Relaxed crystal structures

ThB2 (P6/mmm), relaxed in PBEsol:
{"group": "P6/mmm", "cell": {"a": 3.3, "c": 4.19}, "sites": [["Th", "1a", 0, 0, 0], ["B", "2d", "1/3", "2/3", 0.5]]}

ZrTi2 (P6/mmm), relaxed in PBEsol:
{"group": "P6/mmm", "cell": {"a": 4.656, "c": 2.978}, "sites": [["Zr", "1a", 0, 0, 0], ["Ti", "2d", "1/3", "2/3", 0.5]]}

Ti2Ta (P6/mmm), relaxed in PBEsol:
{"group": "P6/mmm", "cell": {"a": 4.611, "c": 2.755}, "sites": [["Ta", "1a", 0, 0, 0], ["Ti", "2d", "1/3", "2/3", 0.5]]}
